Relaxed structures: CsNaPtAs2

One point defect at a time was put into CsNaPtAs2: Na vacancy; As vacancy; Cs vacancy. The perfect cell has 30 atoms. Its lattice was held, and the atoms relaxed.

CsNaPtAs2 (C2/c), relaxed in r2SCAN:
{"group": "C2/c", "cell": {"a": 6.903, "b": 12.779, "c": 6.252, "beta": 90.0}, "sites": [["As", "8f", 0.175, 0.1211, 0.2501], ["Cs", "4e", 0, 0.4002, 0.25], ["Na", "4e", 0, 0.1991, 0.75], ["Pt", "4a", 0, 0, 0]]}

CsNaPtAs2 (C2/c), relaxed in PBEsol:
{"group": "C2/c", "cell": {"a": 6.782, "b": 12.719, "c": 6.157, "beta": 90.0}, "sites": [["As", "8f", 0.1791, 0.1219, 0.2498], ["Cs", "4e", 0, 0.4, 0.25], ["Na", "4e", 0, 0.2003, 0.75], ["Pt", "4a", 0, 0, 0]]}

A neutral Na vacancy in CsNaPtAs2 (C2/c), 30-atom cell, relaxed in r2SCAN:
{"group": "C2", "cell": {"a": 14.283, "b": 12.779, "c": 9.313, "beta": 103.27}, "sites": [["As", "4c", 0.0569, 0.3778, 0.6196], ["As", "4c", 0.0588, 0.6276, 0.1156], ["As", "4c", 0.1087, 0.1276, 0.2307], ["As", "4c", 0.1102, 0.8692, 0.7139], ["As", "4c", 0.2247, 0.1319, 0.4661], ["As", "4c", 0.2282, 0.8651, 0.9441], ["Cs", "2a", 0, 0.3489, 0], ["Cs", "2b", 0, 0.6533, 0.5], ["Cs", "4c", 0.157, 0.8548, 0.3084], ["Cs", "4c", 0.1592, 0.1436, 0.8425], ["Na", "2b", 0, 0.0471, 0.5], ["Na", "4c", 0.1673, 0.4532, 0.3384], ["Na", "4c", 0.1692, 0.5502, 0.8317], ["Pt", "4c", 0.0825, 0.2525, 0.4251], ["Pt", "4c", 0.0868, 0.7439, 0.9119], ["Pt", "4c", 0.2466, 0.2528, 0.2644]]}

A neutral Na vacancy in CsNaPtAs2 (C2/c), 30-atom cell, relaxed in PBEsol:
{"group": "C2", "cell": {"a": 14.058, "b": 12.719, "c": 9.16, "beta": 103.39}, "sites": [["As", "4c", 0.0585, 0.3773, 0.622], ["As", "4c", 0.0603, 0.6263, 0.1185], ["As", "4c", 0.108, 0.1263, 0.2258], ["As", "4c", 0.1081, 0.8709, 0.7125], ["As", "4c", 0.2268, 0.1315, 0.4665], ["As", "4c", 0.2284, 0.867, 0.9485], ["Cs", "2a", 0, 0.3487, 0], ["Cs", "2b", 0, 0.6526, 0.5], ["Cs", "4c", 0.1568, 0.8555, 0.3096], ["Cs", "4c", 0.1596, 0.1443, 0.8415], ["Na", "2b", 0, 0.0475, 0.5], ["Na", "4c", 0.1683, 0.4529, 0.3384], ["Na", "4c", 0.1685, 0.549, 0.8325], ["Pt", "4c", 0.0831, 0.2525, 0.4233], ["Pt", "4c", 0.0854, 0.7452, 0.913], ["Pt", "4c", 0.2481, 0.2518, 0.2609]]}

A neutral As vacancy in CsNaPtAs2 (C2/c), 30-atom cell, spin-polarized, relaxed in r2SCAN:
29
Lattice="6.9027 0 -6.2521 -3.4514 -6.3897 -6.2521 -3.4514 6.3897 -6.2521" pbc="T T T"
Pt -0.141 -0.1 -15.83
Na -0.105 2.471 -14.238
As 1.187 -1.568 -14.148
As -1.2 -1.443 -14.061
Pt 0.046 0.019 -12.531
Pt 3.372 6.313 -12.423
As 2.38 -4.791 -10.982
Na 3.486 3.732 -10.995
Cs 0.062 5.137 -10.986
Na 0.062 -2.577 -10.945
Cs 3.468 -1.282 -10.933
Cs -3.524 -1.226 -10.922
As -1.206 1.512 -10.947
As 1.211 1.529 -10.906
Pt -0.014 -0.018 -9.355
As 5.7 -1.56 -7.906
Cs -0.072 -5.09 -7.828
As -1.224 -1.541 -7.758
As 1.193 -1.541 -7.78
Cs -3.481 1.263 -7.815
Cs 3.427 1.28 -7.771
Na -0.04 2.549 -7.829
As -2.22 4.815 -7.76
Na -3.56 -3.863 -7.709
Pt -0.002 0.022 -6.215
As 1.212 1.596 -4.674
Na 0.266 -2.411 -4.583
As -1.208 1.548 -4.642
Pt 0.045 0.056 -3.06

A neutral As vacancy in CsNaPtAs2 (C2/c), 30-atom cell, spin-polarized, relaxed in PBEsol (doubtful):
29
Lattice="6.7821 0 -6.157 -3.3911 -6.3594 -6.157 -3.3911 6.3594 -6.157" pbc="T T T"
Pt -0.119 -0.081 -15.554
Na -0.072 2.502 -13.974
As 1.208 -1.556 -13.939
As -1.205 -1.481 -13.826
Pt 0.051 0.024 -12.352
Pt 3.292 6.285 -12.215
As 2.322 -4.755 -10.797
Na 0.046 -2.576 -10.789
Cs 3.386 -1.262 -10.777
Cs -3.462 -1.235 -10.764
As -1.22 1.512 -10.786
As 1.213 1.547 -10.756
Na 3.415 3.709 -10.794
Cs 0.037 5.11 -10.793
Pt -0.004 -0.015 -9.228
As 5.566 -1.531 -7.762
Cs -0.045 -5.075 -7.723
As -1.217 -1.554 -7.661
As 1.214 -1.54 -7.675
Cs -3.392 1.259 -7.694
Cs 3.368 1.291 -7.656
Na -0.025 2.55 -7.703
Na -3.47 -3.831 -7.609
As -2.171 4.786 -7.632
Pt 0 0.014 -6.133
Na 0.196 -2.451 -4.557
As -1.219 1.539 -4.582
As 1.222 1.585 -4.611
Pt 0.045 0.041 -3.026

A neutral Cs vacancy in CsNaPtAs2 (C2/c), 30-atom cell, relaxed in r2SCAN:
{"group": "C2", "cell": {"a": 14.283, "b": 12.779, "c": 9.313, "beta": 103.27}, "sites": [["As", "4c", 0.0563, 0.37, 0.6178], ["As", "4c", 0.0596, 0.6272, 0.1173], ["As", "4c", 0.0997, 0.8751, 0.7195], ["As", "4c", 0.1099, 0.1439, 0.2049], ["As", "4c", 0.2171, 0.8783, 0.953], ["As", "4c", 0.2273, 0.1296, 0.4382], ["Cs", "2b", 0, 0.6448, 0.5], ["Cs", "4c", 0.1653, 0.1569, 0.8345], ["Cs", "4c", 0.1744, 0.8567, 0.3502], ["Na", "2a", 0, 0.9591, 0], ["Na", "2b", 0, 0.0559, 0.5], ["Na", "4c", 0.1102, 0.4081, 0.2081], ["Na", "4c", 0.1585, 0.5457, 0.8392], ["Pt", "4c", 0.0782, 0.7527, 0.9188], ["Pt", "4c", 0.0881, 0.2516, 0.4191], ["Pt", "4c", 0.2377, 0.7493, 0.7557]]}

A neutral Cs vacancy in CsNaPtAs2 (C2/c), 30-atom cell, relaxed in PBEsol:
{"group": "C2", "cell": {"a": 14.058, "b": 12.719, "c": 9.16, "beta": 103.39}, "sites": [["As", "4c", 0.0576, 0.3715, 0.6205], ["As", "4c", 0.0611, 0.6298, 0.1201], ["As", "4c", 0.1003, 0.8756, 0.714], ["As", "4c", 0.1082, 0.1402, 0.2054], ["As", "4c", 0.2205, 0.8784, 0.9524], ["As", "4c", 0.228, 0.1266, 0.4451], ["Cs", "2b", 0, 0.6453, 0.5], ["Cs", "4c", 0.1649, 0.1567, 0.8356], ["Cs", "4c", 0.1747, 0.8564, 0.3493], ["Na", "2a", 0, 0.9582, 0], ["Na", "2b", 0, 0.0528, 0.5], ["Na", "4c", 0.1094, 0.4121, 0.2108], ["Na", "4c", 0.1602, 0.5462, 0.839], ["Pt", "4c", 0.0798, 0.7533, 0.917], ["Pt", "4c", 0.0875, 0.2505, 0.4209], ["Pt", "4c", 0.2401, 0.7497, 0.7508]]}
